Relaxed structures from a DFT study of Cu(C2H5) adsorbed on Cu(111)

They can include metastable forms and reference structures, such as a clean host or a free molecule. Learned potentials proposed many of the starting structures, and made any amorphous part.

A slab (C2Cu65H5), relaxed in rev-vdW-DF2 with the first 32 atoms held:
72
Lattice="10.2041 0 0 -5.102 8.837 0 0 0 25" pbc="T T F"
Cu 1.276 0.736 6
Cu 3.826 0.736 6
Cu 6.378 0.736 6
Cu 8.929 0.736 6
Cu 0 2.946 6
Cu 2.551 2.946 6
Cu 5.102 2.946 6
Cu 7.653 2.946 6
Cu -1.276 5.155 6
Cu 1.275 5.155 6
Cu 3.826 5.155 6
Cu 6.378 5.155 6
Cu -2.551 7.364 6
Cu 0 7.364 6
Cu 2.551 7.364 6
Cu 5.102 7.364 6
Cu 0 0 8.083
Cu 2.551 0 8.083
Cu 5.102 0 8.083
Cu 7.653 0 8.083
Cu -1.276 2.209 8.083
Cu 1.275 2.209 8.083
Cu 3.826 2.209 8.083
Cu 6.378 2.209 8.083
Cu -2.551 4.418 8.083
Cu 0 4.418 8.083
Cu 2.551 4.418 8.083
Cu 5.102 4.418 8.083
Cu -3.827 6.628 8.083
Cu -1.276 6.628 8.083
Cu 1.276 6.628 8.083
Cu 3.826 6.628 8.083
Cu -0.034 1.492 10.145
Cu 2.52 1.494 10.146
Cu 5.067 1.493 10.147
Cu 7.618 1.493 10.146
Cu 3.791 3.699 10.146
Cu 6.344 3.701 10.147
Cu -3.859 8.12 10.144
Cu 3.792 8.118 10.142
Cu -1.307 3.699 10.157
Cu 1.24 3.701 10.156
Cu -2.585 5.912 10.156
Cu -0.034 5.91 10.151
Cu 2.517 5.912 10.153
Cu 5.068 5.911 10.15
Cu -1.311 8.119 10.155
Cu 1.243 8.119 10.154
Cu 1.251 0.771 12.204
Cu 3.789 0.761 12.21
Cu 6.329 0.761 12.206
Cu 8.867 0.776 12.198
Cu -0.041 2.962 12.232
Cu 2.514 2.972 12.215
Cu 5.06 2.969 12.21
Cu 7.605 2.974 12.211
Cu -1.315 5.177 12.214
Cu 1.232 5.176 12.217
Cu 3.782 5.17 12.205
Cu 6.338 5.17 12.209
Cu -2.593 7.389 12.226
Cu -0.043 7.385 12.215
Cu 2.508 7.386 12.216
Cu 5.065 7.363 12.202
Cu 5.004 8.829 14.102
H 3.624 6.3 15.386
H 2.458 7.636 15.48
C 3.381 7.23 15.92
C 4.523 8.229 15.877
H 5.468 7.822 16.274
H 9.389 0.339 16.392
H 3.146 6.954 16.966

A slab (C2Cu65H5), relaxed in rev-vdW-DF2 with the first 32 atoms held:
72
Lattice="10.2041 0 0 -5.102 8.837 0 0 0 25" pbc="T T F"
Cu 1.276 0.736 6
Cu 3.826 0.736 6
Cu 6.378 0.736 6
Cu 8.929 0.736 6
Cu 0 2.946 6
Cu 2.551 2.946 6
Cu 5.102 2.946 6
Cu 7.653 2.946 6
Cu -1.276 5.155 6
Cu 1.275 5.155 6
Cu 3.826 5.155 6
Cu 6.378 5.155 6
Cu -2.551 7.364 6
Cu 0 7.364 6
Cu 2.551 7.364 6
Cu 5.102 7.364 6
Cu 0 0 8.083
Cu 2.551 0 8.083
Cu 5.102 0 8.083
Cu 7.653 0 8.083
Cu -1.276 2.209 8.083
Cu 1.275 2.209 8.083
Cu 3.826 2.209 8.083
Cu 6.378 2.209 8.083
Cu -2.551 4.418 8.083
Cu 0 4.418 8.083
Cu 2.551 4.418 8.083
Cu 5.102 4.418 8.083
Cu -3.827 6.628 8.083
Cu -1.276 6.628 8.083
Cu 1.276 6.628 8.083
Cu 3.826 6.628 8.083
Cu -0.033 1.492 10.143
Cu 7.619 1.491 10.145
Cu -1.308 3.701 10.146
Cu 1.242 3.702 10.149
Cu 3.793 3.702 10.147
Cu 6.343 3.702 10.144
Cu 2.517 5.91 10.146
Cu 5.068 5.91 10.147
Cu 3.792 8.119 10.148
Cu 2.517 1.492 10.154
Cu 5.071 1.491 10.155
Cu -2.582 5.909 10.155
Cu -0.035 5.91 10.156
Cu -3.86 8.121 10.154
Cu -1.309 8.12 10.15
Cu 1.242 8.122 10.156
Cu 8.885 0.734 12.2
Cu 1.237 0.759 12.218
Cu 3.788 0.758 12.214
Cu 6.34 0.762 12.23
Cu -0.02 2.983 12.204
Cu 2.518 2.97 12.207
Cu 5.057 2.97 12.209
Cu 7.594 2.979 12.206
Cu -1.316 5.174 12.23
Cu 1.24 5.183 12.211
Cu 3.787 5.178 12.21
Cu 6.333 5.181 12.209
Cu -2.589 7.386 12.214
Cu -0.041 7.387 12.217
Cu 2.508 7.38 12.211
Cu 5.064 7.38 12.207
Cu -1.27 2.201 14.102
H 1.308 1.149 15.516
H -5.003 8.689 15.635
C -0.718 1.858 15.924
C 0.394 0.831 16.041
H -0.427 2.854 16.295
H 8.551 1.541 16.414
H 0.667 0.674 17.102

A slab (C2Cu65H5), relaxed in rev-vdW-DF2 with the first 32 atoms held:
72
Lattice="10.2041 0 0 -5.102 8.837 0 0 0 25" pbc="T T F"
Cu 1.276 0.736 6
Cu 3.826 0.736 6
Cu 6.378 0.736 6
Cu 8.929 0.736 6
Cu 0 2.946 6
Cu 2.551 2.946 6
Cu 5.102 2.946 6
Cu 7.653 2.946 6
Cu -1.276 5.155 6
Cu 1.275 5.155 6
Cu 3.826 5.155 6
Cu 6.378 5.155 6
Cu -2.551 7.364 6
Cu 0 7.364 6
Cu 2.551 7.364 6
Cu 5.102 7.364 6
Cu 0 0 8.083
Cu 2.551 0 8.083
Cu 5.102 0 8.083
Cu 7.653 0 8.083
Cu -1.276 2.209 8.083
Cu 1.275 2.209 8.083
Cu 3.826 2.209 8.083
Cu 6.378 2.209 8.083
Cu -2.551 4.418 8.083
Cu 0 4.418 8.083
Cu 2.551 4.418 8.083
Cu 5.102 4.418 8.083
Cu -3.827 6.628 8.083
Cu -1.276 6.628 8.083
Cu 1.276 6.628 8.083
Cu 3.826 6.628 8.083
Cu -0.034 1.488 10.145
Cu -1.309 3.701 10.146
Cu 1.243 3.7 10.143
Cu -2.585 5.911 10.146
Cu -0.032 5.912 10.143
Cu 5.069 5.91 10.147
Cu -3.861 8.12 10.147
Cu 3.794 8.121 10.146
Cu 2.518 1.493 10.155
Cu 5.07 1.492 10.151
Cu 7.619 1.494 10.156
Cu 3.792 3.701 10.156
Cu 6.347 3.7 10.157
Cu 2.517 5.91 10.151
Cu -1.307 8.119 10.154
Cu 1.241 8.119 10.154
Cu 1.236 0.754 12.209
Cu 3.788 0.761 12.215
Cu 6.338 0.762 12.218
Cu 8.887 0.753 12.215
Cu -0.042 2.945 12.2
Cu 2.51 2.968 12.224
Cu 5.065 2.967 12.214
Cu 7.62 2.973 12.233
Cu -1.339 5.187 12.201
Cu 1.258 5.187 12.204
Cu 3.794 5.18 12.209
Cu 6.33 5.181 12.212
Cu -2.595 7.392 12.206
Cu -0.04 7.389 12.219
Cu 2.515 7.394 12.207
Cu 5.062 7.388 12.21
Cu -0.029 4.475 14.101
H 1.685 6.743 15.471
H -0.028 7.14 15.719
C 0.428 5.01 15.903
C 0.786 6.478 16.048
H 1.255 4.335 16.173
H -0.477 4.728 16.467
H 0.995 6.722 17.108

A slab (C2Cu65H5), relaxed in rev-vdW-DF2 with the first 32 atoms held:
72
Lattice="10.2041 0 0 -5.102 8.837 0 0 0 25" pbc="T T F"
Cu 1.276 0.736 6
Cu 3.826 0.736 6
Cu 6.378 0.736 6
Cu 8.929 0.736 6
Cu 0 2.946 6
Cu 2.551 2.946 6
Cu 5.102 2.946 6
Cu 7.653 2.946 6
Cu -1.276 5.155 6
Cu 1.275 5.155 6
Cu 3.826 5.155 6
Cu 6.378 5.155 6
Cu -2.551 7.364 6
Cu 0 7.364 6
Cu 2.551 7.364 6
Cu 5.102 7.364 6
Cu 0 0 8.083
Cu 2.551 0 8.083
Cu 5.102 0 8.083
Cu 7.653 0 8.083
Cu -1.276 2.209 8.083
Cu 1.275 2.209 8.083
Cu 3.826 2.209 8.083
Cu 6.378 2.209 8.083
Cu -2.551 4.418 8.083
Cu 0 4.418 8.083
Cu 2.551 4.418 8.083
Cu 5.102 4.418 8.083
Cu -3.827 6.628 8.083
Cu -1.276 6.628 8.083
Cu 1.276 6.628 8.083
Cu 3.826 6.628 8.083
Cu -0.033 1.493 10.146
Cu 2.518 1.491 10.143
Cu -1.31 3.703 10.146
Cu 1.242 3.704 10.142
Cu 3.792 3.702 10.15
Cu 6.345 3.702 10.147
Cu -2.585 5.911 10.147
Cu 5.069 5.913 10.146
Cu -3.861 8.117 10.146
Cu 5.067 1.492 10.155
Cu 7.622 1.491 10.157
Cu -0.032 5.91 10.155
Cu 2.516 5.91 10.154
Cu -1.309 8.121 10.155
Cu 1.243 8.121 10.151
Cu 3.793 8.122 10.156
Cu 1.233 0.738 12.202
Cu 3.785 0.76 12.223
Cu 6.34 0.759 12.214
Cu 8.896 0.765 12.234
Cu -0.063 2.979 12.202
Cu 2.53 2.981 12.198
Cu 5.069 2.971 12.207
Cu 7.606 2.973 12.212
Cu -1.321 5.184 12.206
Cu 1.236 5.179 12.223
Cu 3.791 5.186 12.206
Cu 6.337 5.179 12.21
Cu -2.59 7.383 12.208
Cu -0.038 7.39 12.215
Cu 2.512 7.391 12.217
Cu 5.061 7.382 12.214
Cu 1.259 2.263 14.102
H 3.505 4.043 15.437
H 3.937 2.342 15.707
C 1.799 2.759 15.892
C 3.26 3.148 16.027
H 1.109 3.578 16.152
H 1.537 1.858 16.473
H 3.503 3.375 17.083

A slab (C2Cu65H5), relaxed in rev-vdW-DF2 with the first 32 atoms held:
72
Lattice="10.2041 0 0 -5.102 8.837 0 0 0 25" pbc="T T F"
Cu 1.276 0.736 6
Cu 3.826 0.736 6
Cu 6.378 0.736 6
Cu 8.929 0.736 6
Cu 0 2.946 6
Cu 2.551 2.946 6
Cu 5.102 2.946 6
Cu 7.653 2.946 6
Cu -1.276 5.155 6
Cu 1.275 5.155 6
Cu 3.826 5.155 6
Cu 6.378 5.155 6
Cu -2.551 7.364 6
Cu 0 7.364 6
Cu 2.551 7.364 6
Cu 5.102 7.364 6
Cu 0 0 8.083
Cu 2.551 0 8.083
Cu 5.102 0 8.083
Cu 7.653 0 8.083
Cu -1.276 2.209 8.083
Cu 1.275 2.209 8.083
Cu 3.826 2.209 8.083
Cu 6.378 2.209 8.083
Cu -2.551 4.418 8.083
Cu 0 4.418 8.083
Cu 2.551 4.418 8.083
Cu 5.102 4.418 8.083
Cu -3.827 6.628 8.083
Cu -1.276 6.628 8.083
Cu 1.276 6.628 8.083
Cu 3.826 6.628 8.083
Cu -0.035 1.492 10.146
Cu 2.518 1.492 10.145
Cu 5.071 1.494 10.146
Cu 7.619 1.493 10.147
Cu -1.309 3.701 10.147
Cu 6.343 3.7 10.146
Cu -3.86 8.118 10.143
Cu -1.308 8.12 10.144
Cu 1.244 3.699 10.157
Cu 3.791 3.701 10.156
Cu -2.585 5.912 10.151
Cu -0.034 5.912 10.156
Cu 2.518 5.91 10.151
Cu 5.069 5.912 10.153
Cu 1.241 8.119 10.155
Cu 3.794 8.119 10.154
Cu 1.215 0.775 12.199
Cu 3.804 0.772 12.202
Cu 6.342 0.761 12.209
Cu 8.881 0.761 12.206
Cu -0.047 2.973 12.212
Cu 2.511 2.961 12.233
Cu 5.066 2.973 12.215
Cu 7.612 2.969 12.21
Cu -1.314 5.17 12.209
Cu 1.237 5.176 12.214
Cu 3.784 5.176 12.217
Cu 6.333 5.17 12.206
Cu -2.588 7.363 12.205
Cu -0.041 7.388 12.225
Cu 2.51 7.385 12.215
Cu 5.06 7.386 12.218
Cu -2.628 8.831 14.101
H 6.12 6.368 15.427
H 5.111 7.803 15.707
C -2.946 8.171 15.892
C -4.173 7.289 16.023
H -2.01 7.651 16.151
H 2.081 0.268 16.475
H 5.885 6.983 17.076
